Relaxed point defects in Ga2Se3 (Cc)

Each is one defect in a periodic cell, named by the atoms that it adds and removes. Nearby atoms may have rearranged, and its site needn't be the most stable one. Unless it was free, the lattice is the bulk crystal's, which may come from another functional.

One Se vacancy (Ga24Se35), relaxed in r2SCANh:
59
Lattice="-7.9464 -5.9095 -6.3338 -7.9464 5.9095 -6.3338 4.2503 0 -12.6468" pbc="T T T"
Se -9.218 1.034 -19.818
Se -5.718 -0.894 -19.728
Se -5.864 3.037 -19.685
Ga -7.054 1.018 -18.973
Ga -6.794 -2.944 -18.94
Se -10.176 -1.109 -16.688
Se -3.369 -4.967 -16.583
Se -6.523 -2.818 -16.507
Se -6.761 0.955 -16.542
Se -3.588 2.914 -16.524
Ga -4.099 -2.701 -15.81
Ga -1.876 -1.285 -15.825
Ga -8.025 -1.005 -15.789
Ga -1.232 2.856 -15.754
Ga -7.884 2.996 -15.787
Ga -4.768 4.969 -15.833
Se -11.336 1.022 -13.561
Se -4.604 1.044 -13.514
Se 2.083 1.037 -13.53
Se -4.536 -2.854 -13.37
Se -7.843 -0.913 -13.353
Se -1.2 -0.948 -13.448
Se -7.949 3.026 -13.353
Se -4.488 5.03 -13.402
Se -1.226 2.986 -13.314
Ga -5.817 -4.849 -12.696
Ga -9.188 1.012 -12.665
Ga -8.987 -2.958 -12.628
Ga -2.242 -2.96 -12.553
Ga -2.454 0.98 -12.617
Ga -5.595 2.98 -12.647
Se -12.421 -1.163 -10.381
Se -5.679 -1.032 -10.367
Se 1.015 -0.988 -10.375
Se -5.58 -4.959 -10.245
Se -9.042 -3.016 -10.191
Se -8.964 0.934 -10.234
Se -2.187 0.887 -10.195
Se -5.642 2.921 -10.214
Se -2.297 -3.035 -10.135
Ga -6.698 -2.927 -9.467
Ga -10.27 -1.008 -9.502
Ga -3.532 -1.024 -9.461
Ga -10.087 2.988 -9.475
Ga -6.899 4.914 -9.513
Ga -3.296 2.932 -9.433
Se -6.799 1.055 -7.27
Se -0.021 1.083 -7.251
Se -6.617 4.994 -7.084
Se -6.74 -2.89 -7.008
Se -3.284 -0.927 -7.035
Se -3.405 2.97 -6.997
Ga -7.956 -4.915 -6.344
Ga -4.383 -2.99 -6.298
Ga -4.675 0.955 -6.319
Ga -7.759 2.963 -6.322
Se -1.119 -1.022 -4.043
Se -4.488 -3.069 -3.883
Se -4.683 0.68 -3.89
